Relaxed surfaces of LiV3Mg3O7 (R3)

Miller indices refer to the conventional cell with roughly a = 7.8 Å, c = 7.3 Å. A slab's termination, or an adsorbate's site, needn't be the most stable one. Unless it was free, the lattice is the bulk crystal's, which may come from another functional.

A (3-2-12) slab (10 Li, 30 Mg, 70 O and 30 V atoms), relaxed in r2SCAN with the first 28 atoms held:
140
Lattice="10.6809 0 0 4.0361 11.4704 0 0 0 23.1267" pbc="T T F"
V 10.664 0.082 11.524
O 6.085 1.204 11.528
V 1.554 2.437 11.51
O 3.572 2.877 11.546
Li 5.669 3.31 11.516
O 7.771 3.782 11.517
O 11.85 4.511 11.509
V 7.341 5.817 11.524
O 2.763 6.939 11.528
V 8.913 8.172 11.51
O 10.93 8.612 11.546
Li 13.027 9.045 11.516
O 4.449 9.517 11.517
O 8.528 10.246 11.509
O 2.058 0.41 11.617
Mg 4.098 0.854 11.609
V 8.124 1.693 11.587
O 10.207 2.095 11.613
Mg 9.835 4.104 11.552
Mg 3.225 4.906 11.593
O 5.287 5.377 11.564
O 9.416 6.145 11.617
Mg 11.456 6.589 11.609
V 4.802 7.428 11.587
O 6.885 7.83 11.613
Mg 6.513 9.839 11.552
Mg 10.583 10.641 11.593
O 12.646 11.113 11.564
O 10.19 2.059 7.22
O 6.867 7.795 7.22
O 1.909 0.442 7.324
Li 3.973 0.882 7.31
O 6.126 1.357 7.254
Mg 1.569 2.479 7.342
V 5.641 3.347 7.345
O 11.793 4.503 7.29
O 9.267 6.178 7.324
Li 11.332 6.617 7.31
O 2.803 7.092 7.254
Mg 8.928 8.214 7.342
V 13 9.082 7.345
O 8.47 10.238 7.29
V 10.595 0.033 7.367
Mg 8.182 1.706 7.377
O 3.609 2.981 7.364
O 7.749 3.722 7.356
Mg 9.81 4.145 7.37
O 5.213 5.405 7.382
V 7.273 5.768 7.367
Mg 4.859 7.441 7.377
O 10.967 8.717 7.364
O 4.426 9.457 7.356
Mg 6.488 9.88 7.37
O 12.572 11.141 7.382
V 3.097 5.037 7.455
V 10.455 10.772 7.455
V 6.062 1.217 9.379
O 8.084 1.662 9.441
Li 10.198 2.116 9.395
O 1.586 2.562 9.408
Mg 3.649 2.876 9.439
O 5.68 3.294 9.383
O 9.803 4.158 9.445
V 11.854 4.597 9.388
O 7.269 5.715 9.413
V 2.739 6.952 9.379
O 4.761 7.397 9.441
Li 6.875 7.851 9.395
O 8.945 8.297 9.408
Mg 11.007 8.611 9.439
O 13.038 9.029 9.383
O 6.481 9.894 9.445
V 8.531 10.332 9.388
O 14.628 11.45 9.413
V 1.953 0.473 9.463
O 4.034 0.874 9.504
Mg 7.748 3.687 9.466
O 3.251 4.923 9.521
Mg 5.28 5.376 9.498
V 9.311 6.209 9.463
O 11.392 6.609 9.504
Mg 4.426 9.422 9.466
O 10.61 10.658 9.521
Mg 12.639 11.111 9.498
V 6.154 1.306 13.648
O 9.747 4.091 13.646
Li 11.831 4.528 13.607
O 3.254 5.004 13.627
O 7.349 5.721 13.617
V 2.832 7.042 13.648
O 6.425 9.827 13.646
Li 8.509 10.263 13.607
O 10.612 10.739 13.627
O 14.708 11.456 13.617
Mg 2.037 0.39 13.718
O 4.103 0.865 13.664
O 8.227 1.622 13.72
Mg 10.265 2.055 13.72
O 1.577 2.428 13.66
V 3.616 2.915 13.713
O 5.7 3.314 13.712
V 7.733 3.645 13.653
Mg 5.333 5.324 13.676
Mg 9.395 6.126 13.718
O 11.461 6.6 13.664
O 4.904 7.357 13.72
Mg 6.943 7.79 13.72
O 8.935 8.163 13.66
V 10.975 8.65 13.713
O 13.058 9.049 13.712
V 4.41 9.38 13.653
Mg 12.691 11.059 13.676
Mg 4.106 0.812 15.729
V 1.62 2.524 15.717
V 9.811 4.114 15.74
V 3.185 4.835 15.662
Mg 11.465 6.547 15.729
V 8.979 8.26 15.717
V 6.488 9.85 15.74
V 10.543 10.57 15.662
Li 0.056 0.027 15.75
O 2.097 0.499 15.759
O 6.132 1.217 15.771
Mg 8.241 1.585 15.803
O 10.272 2.069 15.768
Mg 5.767 3.335 15.801
O 7.758 3.592 15.78
O 5.178 5.298 15.761
Li 7.415 5.762 15.75
O 9.455 6.234 15.759
O 2.809 6.952 15.771
Mg 4.918 7.32 15.803
O 6.949 7.804 15.768
Mg 13.126 9.07 15.801
O 4.436 9.328 15.78
O 12.536 11.033 15.761
O 3.712 2.855 15.871
O 11.874 4.543 15.88
O 11.07 8.59 15.871
O 8.551 10.278 15.88

A (02-21) slab (8 Li, 24 Mg, 56 O and 24 V atoms), relaxed in r2SCAN with the first 44 atoms held:
112
Lattice="7.8551 0 0 0.1114 10.7592 0 0 0 26.5766" pbc="T T F"
Mg 1.17 1.657 11.021
Mg 5.153 7.036 11.021
O 7.293 0.457 11.147
O 3.421 5.837 11.147
V 1.68 4.593 11.414
V 5.664 9.972 11.414
O 7.872 3.261 11.685
O 4 8.641 11.685
Mg 6.186 2.038 11.865
Mg 2.314 7.417 11.865
O 4.509 0.908 12.146
O 0.637 6.288 12.146
V 6.833 4.986 12.252
V 2.961 10.365 12.252
O 5.125 3.728 12.475
O 1.254 9.107 12.475
V 3.401 2.546 12.791
V 7.384 7.925 12.791
O 1.746 1.261 12.955
O 5.729 6.64 12.955
Li 0.021 0.043 13.166
Li 4.004 5.423 13.166
O 2.227 4.129 13.411
O 6.211 9.508 13.411
Mg 0.556 2.863 13.662
Mg 4.539 8.243 13.662
O 6.738 1.664 13.873
O 2.866 7.043 13.873
Mg 5.079 0.387 14.087
Mg 1.207 5.766 14.087
O 7.33 4.567 14.212
O 3.458 9.946 14.212
V 5.589 3.323 14.48
V 1.717 8.702 14.48
O 3.925 1.991 14.75
O 7.909 7.371 14.75
Mg 2.24 0.768 14.93
Mg 6.223 6.148 14.93
O 4.546 5.018 15.211
O 0.674 10.397 15.211
V 2.887 3.716 15.318
V 6.87 9.095 15.318
O 1.179 2.458 15.54
O 5.162 7.837 15.54
O 5.974 1.233 7.432
O 2.102 6.613 7.432
Mg 4.317 0.214 7.627
Mg 0.445 5.594 7.627
O 6.771 4.306 7.804
O 2.899 9.685 7.804
Mg 5.171 2.975 7.937
Mg 1.299 8.355 7.937
O 3.291 1.796 8.082
O 7.274 7.175 8.082
V 1.648 0.516 8.425
V 5.631 5.895 8.425
O 3.983 4.554 8.642
O 0.111 9.934 8.642
Mg 2.36 3.3 8.874
Mg 6.343 8.679 8.874
V 6.8 0.867 9.061
O 0.608 2.182 9.106
V 2.928 6.246 9.061
O 4.591 7.562 9.106
O 1.25 4.937 9.369
O 5.233 10.317 9.369
V 7.358 3.792 9.684
V 3.486 9.171 9.684
O 5.706 2.522 9.897
O 1.834 7.902 9.897
Li 3.982 1.353 10.122
Li 0.111 6.732 10.122
O 2.206 0.02 10.342
O 6.189 5.399 10.342
Mg 4.516 4.15 10.59
Mg 0.644 9.529 10.59
O 2.841 2.931 10.848
O 6.825 8.311 10.848
V 7.303 1.278 15.829
V 3.431 6.658 15.829
O 5.635 -0.001 16.002
O 1.763 5.379 16.002
Li 0.049 4.174 16.134
Li 4.032 9.554 16.134
O 6.132 2.871 16.474
O 2.261 8.251 16.474
Mg 4.444 1.609 16.734
Mg 0.572 6.988 16.734
O 2.756 0.439 16.933
O 6.739 5.819 16.933
Mg 5.076 4.554 17.201
Mg 1.204 9.933 17.201
O 3.372 3.334 17.369
O 7.355 8.714 17.369
V 1.597 2.125 17.563
V 5.581 7.504 17.563
O 7.821 0.763 17.774
O 3.949 6.142 17.774
Mg 2.255 4.967 17.939
Mg 6.238 10.347 17.939
V 6.857 2.471 18.271
O 0.665 3.735 18.32
V 2.985 7.851 18.271
O 4.649 9.114 18.32
O 5.113 1.163 18.586
O 1.241 6.543 18.586
V 7.292 5.258 18.816
V 3.42 10.637 18.816
O 5.833 4.014 19.033
O 1.961 9.393 19.033
Li 4.363 2.762 19.19
Li 0.492 8.142 19.19

A (02-21) slab (8 Li, 24 Mg, 56 O and 24 V atoms, net moment 1.6 μB), relaxed in r2SCAN with the first 42 atoms held:
112
Lattice="7.8551 0 0 0.1114 10.7592 0 0 0 26.8221" pbc="T T F"
O 7.33 4.567 11.147
O 3.458 9.946 11.147
V 5.589 3.323 11.414
V 1.717 8.702 11.414
O 3.925 1.991 11.685
O 7.909 7.371 11.685
Mg 2.24 0.768 11.865
Mg 6.223 6.148 11.865
O 4.546 5.018 12.146
O 0.674 10.397 12.146
V 2.887 3.716 12.252
V 6.87 9.095 12.252
O 1.179 2.458 12.475
O 5.162 7.837 12.475
V 7.31 1.276 12.791
V 3.438 6.655 12.791
O 1.783 5.37 12.955
O 5.766 10.75 12.955
Li 0.058 4.153 13.166
Li 4.041 9.533 13.166
O 6.136 2.859 13.411
O 2.264 8.238 13.411
Mg 4.465 1.593 13.662
Mg 0.593 6.973 13.662
O 2.792 0.394 13.873
O 6.775 5.773 13.873
Mg 5.116 4.496 14.087
Mg 1.244 9.876 14.087
O 3.384 3.297 14.212
O 7.367 8.677 14.212
V 1.643 2.053 14.48
V 5.626 7.433 14.48
O 7.834 0.721 14.75
O 3.963 6.101 14.75
Mg 2.277 4.878 14.93
Mg 6.26 10.257 14.93
O 0.6 3.748 15.211
O 4.583 9.127 15.211
V 6.796 2.446 15.318
V 2.924 7.825 15.318
O 5.088 1.188 15.54
O 1.216 6.567 15.54
O 5.988 5.329 7.429
Mg 4.334 4.302 7.627
Mg 0.428 9.627 7.599
O 2.787 3.009 7.795
O 6.765 8.395 7.803
Mg 5.185 7.067 7.932
Mg 1.14 1.769 8.001
O 7.272 0.529 8.064
O 3.298 5.878 8.077
V 1.674 4.629 8.431
V 5.646 9.978 8.431
O 4.046 8.618 8.624
O 7.863 3.306 8.657
Mg 6.258 2.012 8.889
Mg 2.395 7.416 8.86
O 4.544 0.919 9.11
V 6.8 4.979 9.071
O 0.633 6.282 9.106
V 2.966 10.361 9.128
O 1.257 9.056 9.335
O 5.142 3.659 9.364
V 3.403 2.506 9.688
V 7.383 7.89 9.692
O 1.721 1.284 9.891
O 5.738 6.614 9.901
Li 0.046 0.073 10.131
Li 3.996 5.457 10.14
O 2.237 4.127 10.341
O 6.228 9.51 10.342
Mg 0.557 2.887 10.611
Mg 4.544 8.252 10.585
O 6.746 1.657 10.846
O 2.867 7.04 10.837
Mg 5.059 0.379 11.039
Mg 1.185 5.763 11.038
V 3.359 0.007 15.833
V 7.34 5.383 15.829
O 5.675 4.1 15.995
O 1.807 9.488 15.99
Li 3.962 2.906 16.157
Li 0.111 8.259 16.168
O 2.183 1.6 16.468
O 6.17 6.973 16.471
Mg 0.491 0.336 16.743
Mg 4.499 5.72 16.721
O 2.802 4.55 16.922
O 6.764 9.939 16.937
Mg 1.138 3.282 17.208
Mg 5.104 8.651 17.214
O 3.409 7.447 17.315
O 7.279 2.063 17.36
V 5.482 0.857 17.569
V 1.7 6.206 17.65
O 7.867 4.872 17.765
O 3.981 10.245 17.779
Mg 6.167 3.675 17.935
Mg 2.283 9.072 17.93
O 0.67 7.843 18.188
V 2.92 1.209 18.256
O 4.566 2.467 18.311
V 6.865 6.558 18.277
O 5.155 5.235 18.578
O 1.281 10.651 18.58
V 3.336 4.114 18.85
V 7.306 9.338 18.807
O 1.94 2.743 19.012
O 5.853 8.092 19.039
Li 0.46 1.492 19.212
Li 4.211 6.762 19.246
O 2.537 5.691 19.336
